Relaxed surfaces of CsRbCdSnTe4 (I222)

Miller indices refer to the conventional cell with roughly a = 8.9 Å, b = 8.9 Å, c = 7.5 Å. A slab's termination, or an adsorbate's site, needn't be the most stable one. Unless it was free, the lattice is the bulk crystal's, which may come from another functional.

A (110) slab (4 Cd, 4 Cs, 4 Rb, 4 Sn and 16 Te atoms), relaxed in r2SCAN+rVV10:
32
Lattice="7.4477 0 0 0 12.6806 0 0 0 29.0605" pbc="T T F"
Cs 0.043 3.199 8.34
Rb 0.017 9.409 8.648
Te 5.611 6.34 9.227
Te 1.637 12.592 9.241
Cd 3.617 0.015 11.33
Te 5.593 2.108 11.341
Te 2.03 4.188 11.32
Sn 3.82 6.301 11.338
Cd 0.094 6.32 11.429
Te 2.07 8.44 11.386
Te 5.52 10.545 11.376
Sn 7.344 12.64 11.417
Te 5.555 6.306 13.502
Te 1.735 12.675 13.502
Rb 0 3.141 14.467
Cs 0 9.476 14.494
Cs 3.724 3.132 14.566
Rb 3.724 9.467 14.594
Te 1.831 6.302 15.559
Te 5.459 12.613 15.558
Cd 3.818 6.287 17.631
Sn 3.62 12.648 17.644
Te 1.797 2.063 17.684
Te 5.794 4.168 17.674
Sn 0.096 6.307 17.722
Te 5.754 8.42 17.74
Te 1.869 10.5 17.72
Cd 7.341 12.593 17.73
Te 5.36 0.016 19.82
Te 1.887 6.267 19.834
Rb 3.741 3.199 20.412
Cs 3.767 9.409 20.721

A (110) slab (2 Cd, 2 Cs, 2 Rb, 2 Sn and 8 Te atoms), relaxed in r2SCAN+rVV10 with the first 4 atoms held:
16
Lattice="7.353 0 0 -3.5812 6.422 0 0 0 28.0227" pbc="T T F"
Te 0.917 1.528 13.492
Rb 4.651 1.587 14.53
Cs -0.816 4.798 14.53
Te 2.836 4.719 15.568
Cs 4.58 1.588 8.333
Rb -0.791 4.738 8.674
Te 0.934 1.531 8.965
Te 4.674 3.625 11.322
Te 1.014 5.916 11.324
Sn -3.531 6.371 11.34
Cd 1.855 3.16 11.425
Te 2.87 0.571 17.668
Te -0.846 2.659 17.664
Sn 1.878 3.153 17.681
Cd -3.503 6.371 17.822
Te 2.765 4.687 19.758

A (110) slab (2 Cd, 2 Cs, 2 Rb, 2 Sn and 8 Te atoms), relaxed in r2SCAN+rVV10 with the first 4 atoms held:
16
Lattice="7.353 0 0 -3.5812 6.422 0 0 0 28.0227" pbc="T T F"
Te 0.917 1.528 13.492
Rb 4.651 1.587 14.53
Cs -0.816 4.798 14.53
Te 2.836 4.719 15.568
Cs 4.579 1.61 8.33
Rb -0.767 4.746 8.671
Te 0.938 1.541 8.94
Te 4.681 3.643 11.321
Te 1.022 5.93 11.328
Sn -3.523 6.388 11.324
Cd 1.861 3.169 11.43
Te -0.876 2.659 17.635
Te 2.848 0.594 17.699
Sn 1.84 3.177 17.681
Cd -3.52 6.375 17.818
Te 2.59 4.795 19.755

A (100) slab (3 Cd, 3 Cs, 3 Rb, 3 Sn and 12 Te atoms), relaxed in r2SCAN+rVV10:
24
Lattice="7.4477 0 0 0 8.9494 0 0 0 28.3633" pbc="T T F"
Te 1.992 1.5 8.203
Te 5.456 7.45 8.203
Cs 0 4.475 9.528
Cd 0 0 9.625
Sn 3.724 0 9.723
Rb 3.724 4.475 9.937
Te 5.537 1.529 11.196
Te 1.91 7.421 11.196
Te 1.767 2.966 12.671
Te 5.681 5.984 12.671
Rb 0 0 14.182
Cs 3.724 0 14.182
Sn 0 4.475 14.182
Cd 3.724 4.475 14.182
Te 5.681 2.966 15.692
Te 1.767 5.984 15.692
Te 1.91 1.529 17.167
Te 5.537 7.421 17.167
Rb 3.724 4.475 18.427
Sn 3.724 0 18.64
Cd 0 0 18.739
Cs 0 4.475 18.836
Te 5.456 1.5 20.161
Te 1.992 7.45 20.161

A (010) slab (3 Cd, 3 Cs, 3 Rb, 3 Sn and 12 Te atoms), relaxed in r2SCAN+rVV10:
24
Lattice="7.4477 0 0 0 8.9837 0 0 0 28.3609" pbc="T T F"
Te 5.536 1.459 8.194
Te 1.912 7.524 8.194
Cs 3.724 4.492 9.622
Cd 0 0 9.731
Sn 3.724 0 9.68
Rb 0 4.492 9.843
Te 1.967 1.532 11.22
Te 5.481 7.451 11.22
Te 5.655 2.994 12.664
Te 1.793 5.99 12.664
Cs 0 0 14.18
Rb 3.724 0 14.18
Sn 0 4.492 14.18
Cd 3.724 4.492 14.18
Te 1.793 2.994 15.697
Te 5.655 5.99 15.697
Te 5.481 1.532 17.14
Te 1.967 7.451 17.14
Rb 0 4.492 18.518
Cd 0 0 18.63
Sn 3.724 0 18.681
Cs 3.724 4.492 18.739
Te 1.912 1.459 20.167
Te 5.536 7.524 20.167

A (301) slab (4 Cd, 4 Cs, 4 Rb, 4 Sn and 16 Te atoms), relaxed in r2SCAN+rVV10 with the first 12 atoms held:
32
Lattice="8.9494 0 0 -4.4747 12.0407 0 0 0 27.4982" pbc="T T F"
Te 2.959 2.814 12.298
Te -2.959 10.843 12.303
Rb 0 5.027 13.025
Sn 4.475 5.027 13.025
Te 1.516 11.252 13.747
Te 2.959 7.24 13.751
Cs 0 1.572 14.414
Cd 4.475 1.572 14.414
Te 5.99 3.933 15.081
Te -1.516 7.945 15.076
Sn 0 10.158 15.803
Rb 4.475 10.158 15.803
Cs 4.265 6.363 7.793
Te 1.552 0.87 8.195
Cd 0.716 3.248 9.408
Te 1.023 5.878 9.364
Te 3.003 9.646 9.492
Rb 4.525 0.248 10.229
Sn 4.47 11.881 10.216
Te 7.492 2.072 10.977
Te 6.079 6.054 11.055
Cs -0.01 8.558 11.536
Cd 4.509 8.448 11.626
Te 2.902 0.278 16.495
Te 1.437 4.439 16.514
Cs 4.386 6.71 17.24
Cd -0.001 6.89 17.268
Sn -0.844 3.527 17.707
Te 7.4 0.995 17.963
Te 1.468 9.21 17.958
Rb 4.294 2.723 18.582
Te -1.632 5.532 19.32
